Relaxed structures: amorphous Si46N28B15C11 at 2.865 g/cm³

A learned potential made each cell by melting and quenching, and DFT then relaxed it at 0 K.

A cell of the glass, at a fixed density (B15C11N27Si45), relaxed in r2SCAN+rVV10:
98
Lattice="10.392 0 0 0 10.392 0 0 0 10.392" pbc="T T T"
Si 0.779 0.302 0.055
Si 3.978 0.368 0.077
N 4.861 6.865 0.374
Si 3.007 4.129 0.508
B 8.074 4.174 0.535
Si 7.952 7.84 0.544
B 6.289 4.178 0.622
Si 3.329 7.58 0.6
N 3.862 9.25 0.925
B 8.584 5.547 1.411
Si 5.813 6.01 1.513
N 7.41 6.561 1.569
N 8.643 8.931 1.82
Si 9.023 1.55 1.929
N 2.563 7.02 2.032
Si 1.834 5.399 2.058
Si 0.963 1.109 2.242
B 10.073 5.786 2.22
Si 10.312 8.451 2.241
Si 4.503 1.498 2.369
Si 2.517 2.813 2.391
Si 5.933 3.458 2.54
Si 4.555 9.459 2.562
Si 9.053 3.843 2.716
N 7.834 0.915 3.184
N 6.129 8.912 3.206
Si 7.723 9.596 3.156
N 4.982 6.428 3.264
C 10.211 6.936 3.324
Si 3.471 7.548 3.352
C 7.474 3.597 3.718
B 2.53 4.449 3.885
Si 4.572 4.767 4.01
Si 0.804 10.157 4.056
Si 6.112 7.454 4.229
N 7.544 6.543 4.52
Si 7.39 1.93 4.573
Si 8.981 7.46 4.648
Si 0.988 6.69 4.74
N 2.495 7.574 4.726
Si 10.216 3.913 4.83
N 8.285 9.074 4.751
Si 4.392 1.252 4.924
Si 7.431 4.911 5.026
Si 2.611 2.684 5.123
C 1.411 4.935 5.056
Si 0.481 1.725 5.364
N 5.809 2.114 5.365
Si 2.351 9.119 5.526
C 5.616 4.734 5.67
N 5.397 7.586 5.795
N 8.933 4.577 5.917
N 10.172 7.284 5.891
C 3.945 10.078 5.876
N 8.185 1.319 6.037
B 5.841 3.319 6.302
Si 8.112 9.949 6.254
N 3.004 3.434 6.64
Si 2.221 4.934 6.801
Si 5.062 6.125 6.761
Si 5.186 9.003 6.75
B 3.407 0.721 6.874
N 1.782 8.582 7.11
N 3.366 6.173 7.163
N 6.659 9.718 7.225
Si 0.091 8.224 7.297
N 9.431 9.546 7.277
B 3.393 2.336 7.607
Si 9.521 4.734 7.569
Si 0.404 1.681 7.678
Si 7.983 2.08 7.671
C 6.499 3.204 7.773
B 2.339 0.88 8.049
Si 2.924 7.65 8.012
N 9.428 3.037 8.096
C 0.904 5.146 8.114
B 9.502 0.249 8.243
N 4.479 8.391 8.243
N 5.879 6.099 8.32
N 8.432 5.569 8.655
Si 5.05 2.374 8.755
B 2.13 2.234 8.875
Si 6.843 4.769 8.861
C 8.244 0.772 9.016
B 0.989 6.462 8.967
C 10.187 7.459 8.973
Si 6.742 10.131 8.983
Si 5.552 7.492 9.305
N 5.346 0.722 9.431
B 8.878 6.78 9.386
Si 1.235 3.854 9.501
C 2.387 0.869 9.673
C 2.158 7.309 9.655
N 6.749 8.622 9.875
Si 9.489 3.094 9.994
B 9.226 1.153 10.309
Si 0.718 8.411 10.316
B 4.88 3.614 10.354

A cell of the glass, at a fixed density (B15C11N29Si47), relaxed in r2SCAN+rVV10:
102
Lattice="10.5404 0 0 0 10.5404 0 0 0 10.5404" pbc="T T T"
Si 8.328 5.366 0.012
B 6.6 8.121 0.014
Si 4.419 0.999 0.1
N 4.471 2.797 0.234
N 1.517 6 0.488
Si 4.757 7.54 0.545
N 4.196 5.735 0.623
Si 9.649 3.01 0.709
C 1.333 0.656 0.953
B 6.813 4.556 0.95
Si 7.445 2.655 1.052
Si 1.555 4.348 1.108
C 9.323 6.537 1.09
Si 0.337 9.692 1.311
B 3.836 2.62 1.519
B 7.111 8.335 1.624
C 3.99 1.036 1.869
N 0.071 3.953 1.894
B 8.372 7.376 2.08
N 4.275 8.196 2.101
C 2.988 3.745 2.23
Si 8.739 9.61 2.197
Si 2.347 0.528 2.487
Si 7.237 0.967 2.545
Si 9.761 5.315 2.505
Si 3.806 5.378 2.498
Si 6.884 5.352 2.747
Si 5.64 9.177 2.746
B 5.237 0.603 2.791
C 1.508 9.315 2.786
Si 2.835 8.072 3.106
N 2.51 6.343 3.189
N 8.373 4.682 3.372
N 10.462 6.311 3.731
B 5.271 5.562 3.891
Si 9.215 7.493 3.945
C 9.561 9.36 3.915
N 2.158 1.488 3.952
Si 2.631 3.184 3.964
B 0.557 9.461 4.028
Si 5.526 1.771 4.403
Si 1.386 5.866 4.453
Si 7.825 1.644 4.677
N 1.41 4.147 4.728
N 3.367 8.262 4.789
Si 8.609 3.802 4.877
Si 4.761 7.216 4.931
Si 4.703 3.867 5.029
Si 6.36 8.979 5.066
Si 8.485 10.059 5.25
N 1.164 9.691 5.332
Si 1.763 0.764 5.469
Si 0.259 3.457 5.826
Si 7.812 7.302 5.8
N 1.443 6.747 5.977
Si 2.088 8.389 5.98
N 0.438 1.714 6.069
Si 7.156 5.136 6.19
Si 4.874 0.877 6.364
N 3.096 0.747 6.589
B 5.863 9.823 6.88
Si 5.455 7.247 7.094
B 8.548 9.523 7.275
N 8.257 7.995 7.439
N 5.725 2.041 7.471
Si 4.731 3.454 7.502
C 0.429 4.263 7.483
Si 1.051 6.04 7.544
Si 10.228 1.16 7.557
N 2.084 8.758 7.681
N 8.859 2.246 7.77
N 7.229 10.268 7.783
C 5.094 8.859 7.906
N 9.86 10.024 7.867
B 6.276 5.508 7.993
B 9.046 6.886 7.999
Si 7.278 1.529 8.124
N 3.191 2.907 8.063
B 8.081 5.431 8.055
Si 2.648 1.273 8.177
Si 9.313 3.912 8.297
N 2.476 5.575 8.501
Si 0.49 8.872 8.5
Si 1.93 3.921 8.589
C 10.446 7.102 8.574
N 0.966 1.435 8.661
N 5.346 4.578 8.687
Si 3.468 9.014 8.683
Si 7.221 6.937 9.079
Si 6.276 9.538 9.199
C 3.186 0.099 9.539
N 3.552 7.783 9.885
B 6.916 1.509 10.039
N 9.425 4.164 9.975
Si 2.868 6.258 10.015
N 5.955 0.429 10.138
N 1.697 3.417 10.225
Si 0.827 1.917 10.323
C 0.93 8.895 10.308
Si 5.224 4.346 10.425
B 1.939 10.179 10.433
Si 0.253 7.066 10.51

A cell of the glass, at a fixed density (B15C11N27Si45), relaxed in r2SCAN+rVV10:
98
Lattice="10.392 0 0 0 10.392 0 0 0 10.392" pbc="T T T"
Si 5.996 5.494 0.123
Si 7.285 0.247 0.233
B 10.078 0.822 0.284
Si 2.089 1.965 0.27
N 4.615 4.196 0.527
B 0.219 4.545 0.467
Si 4.422 10.166 0.508
N 6.606 1.917 0.567
Si 1.573 9.366 0.632
N 1.094 0.626 0.728
B 0.495 7.438 0.721
C 1.649 3.784 0.751
N 3.865 1.526 0.871
C 10.25 6.026 0.911
N 8.927 0.288 1.002
N 3.235 9.125 1.147
N 5.976 9.897 1.177
Si 7.544 2.826 1.71
N 0.593 8.464 1.688
Si 4.721 4.399 2.324
N 6.387 3.973 2.483
Si 1.773 3.704 2.589
Si 3.943 1.639 2.71
Si 8.891 0.23 2.756
Si 10.073 5.82 2.752
N 4.383 6.015 2.849
Si 3.347 8.975 2.88
Si 6.069 9.809 2.909
N 8.336 1.889 2.993
N 3.488 3.314 2.959
B 5.441 7.059 3.054
N 0.679 2.507 3.192
N 8.923 4.566 3.238
N 6.876 6.712 3.177
N 4.999 8.447 3.195
N 7.706 9.461 3.249
C 2.837 0.365 3.385
C 1.32 5.232 3.388
Si 0.542 8.495 3.36
Si 7.268 5.032 3.57
N 10.357 10.171 3.578
C 5.293 0.921 3.736
Si 9.456 2.975 3.726
N 2.26 7.935 3.657
Si 2.822 6.24 3.782
Si 1.168 0.97 3.872
C 9.749 7.256 3.855
Si 8.004 7.879 3.916
B 3.994 0.207 4.436
B 0.927 5.273 4.964
B 10.357 6.584 5.231
Si 3.304 4.354 5.312
Si 5.83 1.735 5.385
N 9.442 2.762 5.42
N 1.35 1.325 5.523
Si 6.276 4.738 5.658
C 3.934 9.889 5.777
B 4.799 3.416 6.035
C 1.593 4.305 6.011
Si 0.599 2.724 6.212
Si 7.915 7.867 6.189
Si 7.958 2.299 6.253
Si 3.692 8.088 6.334
Si 2.241 0.164 6.409
Si 1.439 7.437 6.398
B 5.324 0.12 6.506
Si 5.661 6.885 6.458
N 1.127 9.194 6.494
Si 9.123 5.996 6.665
Si 9.83 9.258 6.903
Si 7.759 4.307 7.436
B 1.968 4.917 7.464
Si 6.542 9.202 7.474
Si 8.579 0.609 7.673
N 2.826 1.129 7.667
B 4.49 3.664 7.828
N 0.503 2.598 7.934
C 1.407 6.315 7.933
Si 4.5 0.958 8.033
Si 5.64 5.324 8.182
B 10.273 6.145 8.219
C 2.952 4.087 8.361
Si 4.573 8.593 8.446
Si 2.128 2.433 8.465
N 4.964 2.457 8.729
Si 9.701 1.956 9.041
Si 9.516 8.432 9.044
B 7.76 9.716 8.956
B 1.847 7.025 9.23
N 4.392 10.127 9.256
B 7.58 4.988 9.464
C 0.994 8.217 9.749
Si 9.106 6.245 9.775
Si 4.456 7.02 10.017
Si 2.961 4.656 10.114
N 2.88 6.379 10.153
Si 5.136 2.537 10.384
Si 8.852 3.636 10.358

A cell of the glass, at a fixed density (B15C11N29Si47), relaxed in r2SCAN+rVV10:
102
Lattice="10.5404 0 0 0 10.5404 0 0 0 10.5404" pbc="T T T"
Si 6.705 10.077 0.077
Si 9.445 7.384 0.172
N 5.013 3.471 0.279
B 0.332 4.901 0.38
Si 5.018 5.212 0.436
Si 8.218 2.88 0.63
N 3.448 5.896 0.656
C 5.671 8.558 0.672
Si 9.851 0.004 1.038
Si 0.344 2.965 1.001
Si 4.335 0.871 1.134
N 9.649 8.798 1.119
C 10.049 5.911 1.254
Si 6.837 7.239 1.258
Si 5.929 2.578 1.427
Si 2.237 8.643 1.484
Si 7.79 0.798 1.842
C 6.117 5.624 1.822
B 7.064 4.375 1.929
Si 9.011 4.542 2.023
Si 4.445 9.246 1.973
Si 1.276 0.072 2.257
Si 2.906 5.985 2.328
N 1.776 7.315 2.439
B 9.152 8.546 2.479
B 1.578 3.242 2.624
N 7.888 7.824 2.599
Si 2.829 1.706 2.734
Si 0.54 6.187 2.853
C 1.762 4.758 3.091
N 4.185 6.441 3.282
B 5.471 5.702 3.355
Si 6.541 3.523 3.608
N 9.477 4.009 3.555
N 9.967 8.901 3.654
B 0.856 9.302 3.655
Si 0.098 2.74 3.895
B 7.257 7.806 3.906
C 4.433 8.933 3.901
N 5.132 4.319 4.041
B 4.812 7.432 4.005
Si 6.99 1.395 4.051
C 6.244 6.771 4.431
N 5.567 0.713 4.737
B 1.515 5.042 4.743
C 0.207 6.289 4.66
N 7.441 9.056 4.713
Si 3.921 1.289 4.845
Si 2.692 9.03 4.767
Si 5.808 9.573 5.028
Si 9.67 4.845 5.067
Si 9.101 9.385 5.094
Si 9.603 1.185 5.381
N 0.623 3.771 5.364
Si 4.197 4.369 5.494
N 2.726 5.269 5.633
N 3.9 2.663 5.901
B 0.057 7.171 5.928
N 3.017 10.511 5.869
Si 7.868 2.543 6.084
Si 6.657 5.992 6.125
B 8.125 4.571 6.194
N 2.97 8.081 6.209
N 9.865 8.383 6.309
N 0.459 1.372 6.48
N 5.189 5.182 6.648
N 5.501 9.221 6.664
Si 2.481 6.553 6.776
Si 0.962 2.993 6.869
Si 1.684 0.367 7.027
N 0.791 6.533 7.042
Si 3.889 9.266 7.115
N 7.028 7.025 7.523
Si 3.981 2.285 7.594
N 2.555 1.397 8.041
Si 6.49 8.604 7.958
Si 10.093 8.869 7.999
N 1.168 9.596 8.034
Si 7.185 1.671 8.188
Si 8.711 4.511 8.175
Si 4.547 5.343 8.209
N 3.28 6.518 8.328
Si 10.513 6.006 8.433
C 3.74 3.766 8.605
Si 8.115 10.082 8.618
C 5.351 1.698 8.702
Si 1.949 3.749 8.999
Si 7.261 6.125 9.012
C 3.991 9.664 8.987
N 10.039 7.539 9.107
B 8.536 2.769 9.224
B 4.759 2.973 9.522
N 5.658 5.687 9.452
Si 2.217 9.589 9.451
B 4.964 0.372 9.581
B 5.214 8.848 9.624
Si 1.842 1.505 9.71
C 1.153 5.285 9.666
Si 10.068 1.516 9.797
Si 2.493 6.555 9.893
N 7.818 6.965 10.413
N 1.987 8.16 10.37

A cell of the glass, at a fixed density (B15C11N27Si45), relaxed in r2SCAN+rVV10:
98
Lattice="10.392 0 0 0 10.392 0 0 0 10.392" pbc="T T T"
N 4.612 3.711 0.326
B 6.943 2.616 0.35
N 2.042 9.378 0.395
C 7.071 1.094 0.527
B 10.214 3.338 0.487
Si 2.921 3.502 0.538
N 9.807 9.957 0.561
Si 10.266 1.094 1.087
N 2.494 1.844 1.073
Si 5.471 0.4 1.241
B 7.098 7.386 1.342
Si 7.386 5.533 1.383
Si 2.098 6.273 1.365
Si 10.188 5.826 1.594
Si 5.578 3.312 1.748
B 7.92 0.825 1.833
N 2.512 4.619 1.77
Si 9.372 8.852 1.851
B 8.683 7.047 2.042
Si 2.122 8.981 2.092
B 10.258 3.136 2.221
N 3.052 7.508 2.175
Si 6.397 8.946 2.236
C 4.939 1.657 2.522
B 8.807 2.04 2.57
C 7.989 9.872 2.64
Si 3.106 1.464 2.674
N 0.514 8.738 2.704
C 0.012 1.671 2.779
Si 8.337 4.041 2.888
C 10.142 4.502 2.969
N 2.654 10.227 3.204
Si 5.113 5.001 3.399
Si 4.333 7.242 3.409
Si 2.897 4.357 3.475
N 5.398 8.581 3.659
N 2.634 2.656 3.843
Si 9.041 7.106 4.101
B 0.401 8.297 4.06
Si 5.733 1.261 4.202
Si 8.677 9.649 4.371
Si 7.782 2.424 4.511
Si 0.289 5.366 4.451
N 2.018 5.511 4.458
Si 9.896 1.287 4.597
B 5.846 9.638 4.557
B 2.327 9.855 4.623
Si 2.847 6.907 5.108
C 1.596 8.439 5.092
Si 3.112 2.081 5.384
N 4.838 1.983 5.559
Si 5.905 5.053 5.588
N 2.508 0.438 5.652
Si 7.35 6.86 5.791
Si 7.1 9.145 6.032
Si 0.5 2.576 6.434
Si 7.817 3.889 6.409
Si 10.044 4.666 6.527
N 2.267 2.965 6.568
B 1.186 8.281 6.59
N 3.617 6.694 6.691
Si 8.416 0.527 6.895
B 4.65 5.728 7.04
Si 5.285 1.569 7.208
Si 2.745 10.357 7.328
N 4.438 0.106 7.535
B 3.466 7.765 7.635
N 0.645 5.6 7.681
Si 10.226 7.197 7.655
C 2.201 8.65 7.732
C 7.027 1.335 7.858
Si 8.106 6.386 7.92
B 7.407 2.801 8.087
N 4.567 2.852 8.142
N 9.665 0.171 8.156
Si 2.84 2.784 8.178
Si 0.312 1.497 8.514
N 5.072 5.597 8.453
N 4.507 8.03 8.61
C 2.118 1.105 8.659
B 5.347 6.944 8.997
Si 4.938 9.689 8.969
Si 5.348 4.014 9.173
N 0.02 7.988 9.225
Si 6.961 0.137 9.32
Si 1.175 5.218 9.269
N 7.827 9.048 9.306
C 7.161 3.474 9.449
N 2.253 3.868 9.369
Si 9.465 9.372 9.375
Si 1.7 8.183 9.542
Si 8.315 4.937 9.734
Si 7.1 7.513 9.771
N 2.108 6.547 10.015
N 10.245 2.123 10.105
Si 2.696 0.547 10.309
N 4.332 0.162 10.354
C 10.105 4.8 10.359

A cell of the glass, at a fixed density (B15C11N29Si47), relaxed in r2SCAN+rVV10:
102
Lattice="10.5404 0 0 0 10.5404 0 0 0 10.5404" pbc="T T T"
B 1.504 6.287 0.156
N 6.063 9.416 0.188
Si 9.471 6.876 0.42
Si 6.091 2.368 0.484
C 5.697 6.145 0.543
Si 3.944 5.476 0.686
N 8.687 9.803 0.738
Si 3.15 0.378 0.833
Si 9.163 3.765 0.803
N 8.564 5.383 0.836
N 0.16 1.149 0.988
B 7.433 9.196 1.027
Si 5.497 7.902 1.173
Si 5.378 0.247 1.394
N 0.665 8.871 1.481
Si 2.884 2.538 1.648
Si 6.994 5.271 1.631
C 1.359 6.199 1.741
Si 10.082 10.198 1.672
N 6.574 3.545 1.754
B 0.065 7.627 2.033
N 7.033 8.246 1.989
Si 2.298 9.169 1.987
Si 0.783 2.073 2.338
B 2.775 5.921 2.331
B 3.913 8.045 2.356
Si 6.524 2.508 3.207
Si 0.312 5.744 3.21
Si 9.92 3.634 3.334
N 7.261 5.901 3.251
B 4.009 6.658 3.291
Si 4.265 2.225 3.371
Si 4.882 9.534 3.439
B 9.939 0.186 3.606
Si 7.314 7.63 3.568
C 10.204 7.424 3.679
C 0.811 0.998 3.864
Si 8.152 0.903 4.007
Si 2.113 10.245 4.003
Si 8.104 4.726 4.287
Si 2.956 5.188 4.342
B 3.879 0.521 4.408
C 8.894 7.983 4.381
N 3.819 3.577 4.635
C 4.531 6.159 4.634
C 5.942 8.508 4.657
B 9.097 9.519 4.819
B 6.832 3.428 4.888
N 1.367 5.723 4.935
N 10.501 3.342 5.016
Si 0.8 7.57 5.208
Si 5.289 4.511 5.298
B 5.178 7.351 5.361
Si 0.673 1.902 5.498
C 1.537 9.235 5.493
N 9.103 5.417 5.553
B 0.046 9.96 5.596
C 7.938 10.43 5.582
Si 3.584 2.021 5.688
Si 0.098 4.745 5.944
B 4.437 0.142 6.014
Si 6.255 9.833 5.998
Si 8.83 7.026 6.056
B 8.72 0.963 6.374
N 2.113 2.442 6.389
C 10.275 0.689 6.538
Si 7.456 2.499 6.521
N 10.423 7.31 6.733
Si 2.752 9.409 6.94
N 7.507 7.008 7.133
Si 5.838 7.478 7.214
Si 5.336 1.745 7.278
N 0.663 4.346 7.558
Si 5.076 4.251 7.586
N 6.029 9.11 7.625
Si 2.241 3.582 7.717
N 3.374 4.908 7.701
N 2.346 7.84 7.885
N 2.193 0.085 8.076
Si 0.477 0.357 8.209
Si 0.584 7.776 8.302
Si 7.483 3.766 8.38
Si 3.278 6.498 8.502
N 8.687 5.027 8.568
N 5.008 6.751 8.565
N 4.964 0.827 8.77
Si 7.788 6.476 8.757
N 10.392 9.353 8.783
N 7.743 0.132 8.981
Si 10.347 4.85 8.976
Si 6.126 10.085 8.999
Si 3.234 0.929 9.142
N 2.895 2.66 9.069
B 5.978 6.288 9.545
Si 8.854 9.406 9.559
Si 7.967 1.783 9.717
C 0.306 6.483 9.698
N 8.429 7.734 9.759
Si 10.308 1.856 9.985
N 10.504 3.606 10.183
N 2.834 6.282 10.156
Si 3.986 3.33 10.345
